Relaxed surfaces of MoIr2 (Cmcm)

Miller indices refer to the conventional cell with roughly a = 8.3 Å, b = 4.8 Å, c = 4.4 Å. A slab's termination, or an adsorbate's site, needn't be the most stable one. Unless it was free, the lattice is the bulk crystal's, which may come from another functional.

A (001) slab (8 Ir and 4 Mo atoms), relaxed in r2SCAN:
12
Lattice="4.8006 0 0 2.3626 4.179 0 0 0 21.1035" pbc="T T F"
Ir 3.197 0.016 7.351
Ir 5.576 1.404 7.351
Mo 3.173 2.79 7.356
Ir 1.603 0.011 9.449
Mo 3.985 1.397 9.444
Ir 6.364 2.789 9.449
Ir 0.799 1.39 11.654
Mo 3.178 2.782 11.659
Ir 5.56 4.168 11.654
Mo 3.99 1.389 13.747
Ir 1.587 2.775 13.753
Ir 3.966 4.163 13.753

A (001) slab with H2O added as an adsorbate (2 H, 24 Ir, 12 Mo and 1 O atoms), relaxed in r2SCAN with the first 18 atoms held:
39
Lattice="7.1631 4.179 0 -0.0754 8.3579 0 0 0 21.1035" pbc="T T F"
Ir 0.776 1.404 6.101
Mo 3.173 2.79 6.106
Ir 0.759 4.194 6.101
Ir 5.559 4.194 6.101
Ir 3.138 5.583 6.101
Mo 0.735 6.969 6.106
Mo 5.536 6.969 6.106
Ir 3.121 8.373 6.101
Ir 5.501 9.762 6.101
Ir 1.564 2.789 8.199
Ir 3.966 4.19 8.199
Mo 1.547 5.576 8.194
Mo 6.348 5.576 8.194
Ir 3.926 6.968 8.199
Ir 1.528 8.369 8.199
Ir 6.328 8.369 8.199
Mo 3.91 9.755 8.194
Ir 6.289 11.147 8.199
Ir 0.798 1.389 10.401
Mo 3.173 2.792 10.404
Ir 0.757 4.166 10.393
Ir 5.56 4.166 10.397
Ir 3.165 5.571 10.396
Mo 0.737 6.966 10.395
Mo 5.544 6.956 10.414
Ir 3.118 8.349 10.397
Ir 5.526 9.752 10.396
Ir 1.596 2.784 12.5
Ir 3.953 4.165 12.497
Mo 6.364 5.545 12.545
Mo 1.552 5.569 12.492
Ir 3.938 6.971 12.496
Ir 1.536 8.337 12.5
Ir 6.322 8.372 12.495
Mo 3.911 9.751 12.489
Ir 6.316 11.127 12.497
O 6.332 5.787 14.792
H 6.089 6.718 14.923
H 0.098 1.529 15.054

A (001) slab with H2O added as an adsorbate (2 H, 24 Ir, 12 Mo and 1 O atoms), relaxed in r2SCAN with the first 18 atoms held:
39
Lattice="7.1631 4.179 0 -0.0754 8.3579 0 0 0 21.1035" pbc="T T F"
Ir 0.776 1.404 6.101
Mo 3.173 2.79 6.106
Ir 0.759 4.194 6.101
Ir 5.559 4.194 6.101
Ir 3.138 5.583 6.101
Mo 0.735 6.969 6.106
Mo 5.536 6.969 6.106
Ir 3.121 8.373 6.101
Ir 5.501 9.762 6.101
Ir 1.564 2.789 8.199
Ir 3.966 4.19 8.199
Mo 1.547 5.576 8.194
Mo 6.348 5.576 8.194
Ir 3.926 6.968 8.199
Ir 1.528 8.369 8.199
Ir 6.328 8.369 8.199
Mo 3.91 9.755 8.194
Ir 6.289 11.147 8.199
Ir 0.801 1.39 10.417
Mo 3.175 2.784 10.399
Ir 0.755 4.157 10.401
Ir 5.56 4.168 10.392
Ir 3.157 5.568 10.392
Mo 0.737 6.968 10.409
Mo 5.525 6.965 10.407
Ir 3.112 8.348 10.418
Ir 5.521 9.748 10.388
Ir 1.593 2.804 12.501
Ir 3.975 4.167 12.51
Mo 1.538 5.536 12.48
Mo 6.322 5.589 12.482
Ir 3.963 6.94 12.5
Ir 6.323 8.342 12.507
Mo 3.937 9.766 12.486
Ir 6.279 11.12 12.494
Ir 1.535 8.361 12.552
O 1.39 8.248 14.839
H 0.48 7.917 14.928
H 1.354 9.187 15.078

A (001) slab with NH3 added as an adsorbate (3 H, 24 Ir, 12 Mo and 1 N atoms), relaxed in r2SCAN with the first 18 atoms held:
40
Lattice="7.1631 4.179 0 -0.0754 8.3579 0 0 0 21.1035" pbc="T T F"
Ir 0.776 1.404 6.101
Mo 3.173 2.79 6.106
Ir 0.759 4.194 6.101
Ir 5.559 4.194 6.101
Ir 3.138 5.583 6.101
Mo 0.735 6.969 6.106
Mo 5.536 6.969 6.106
Ir 3.121 8.373 6.101
Ir 5.501 9.762 6.101
Ir 1.564 2.789 8.199
Ir 3.966 4.19 8.199
Mo 1.547 5.576 8.194
Mo 6.348 5.576 8.194
Ir 3.926 6.968 8.199
Ir 1.528 8.369 8.199
Ir 6.328 8.369 8.199
Mo 3.91 9.755 8.194
Ir 6.289 11.147 8.199
Ir 0.801 1.394 10.396
Mo 3.174 2.788 10.393
Ir 0.76 4.166 10.397
Ir 5.555 4.169 10.396
Ir 3.163 5.568 10.397
Mo 0.743 6.955 10.409
Mo 5.535 6.97 10.403
Ir 3.117 8.343 10.395
Ir 5.529 9.75 10.395
Ir 1.59 2.763 12.498
Ir 3.973 4.157 12.499
Mo 6.349 5.575 12.488
Ir 3.957 6.968 12.5
Ir 6.317 8.344 12.501
Ir 1.521 8.366 12.494
Mo 3.914 9.749 12.493
Ir 6.292 11.153 12.49
Mo 1.566 5.545 12.561
N 1.466 5.691 14.813
H 0.513 5.837 15.127
H 2.042 6.458 15.144
H 1.812 4.817 15.197

A (001) slab with NH3 added as an adsorbate (3 H, 24 Ir, 12 Mo and 1 N atoms), relaxed in r2SCAN with the first 18 atoms held:
40
Lattice="7.1631 4.179 0 -0.0754 8.3579 0 0 0 21.1035" pbc="T T F"
Ir 0.776 1.404 6.101
Mo 3.173 2.79 6.106
Ir 0.759 4.194 6.101
Ir 5.559 4.194 6.101
Ir 3.138 5.583 6.101
Mo 0.735 6.969 6.106
Mo 5.536 6.969 6.106
Ir 3.121 8.373 6.101
Ir 5.501 9.762 6.101
Ir 1.564 2.789 8.199
Ir 3.966 4.19 8.199
Mo 1.547 5.576 8.194
Mo 6.348 5.576 8.194
Ir 3.926 6.968 8.199
Ir 1.528 8.369 8.199
Ir 6.328 8.369 8.199
Mo 3.91 9.755 8.194
Ir 6.289 11.147 8.199
Ir 0.802 1.389 10.418
Mo 3.173 2.784 10.395
Ir 0.756 4.152 10.402
Ir 5.562 4.17 10.392
Ir 3.155 5.569 10.387
Mo 0.739 6.973 10.408
Mo 5.521 6.964 10.406
Ir 3.111 8.348 10.415
Ir 5.521 9.747 10.391
Ir 1.593 2.816 12.5
Ir 3.978 4.164 12.513
Mo 1.539 5.528 12.471
Mo 6.314 5.589 12.482
Ir 3.964 6.932 12.503
Ir 6.322 8.339 12.508
Mo 3.938 9.767 12.481
Ir 6.272 11.111 12.488
Ir 1.538 8.369 12.59
N 1.48 8.254 14.757
H 0.639 7.769 15.055
H 2.296 7.764 15.111
H 1.471 9.196 15.134
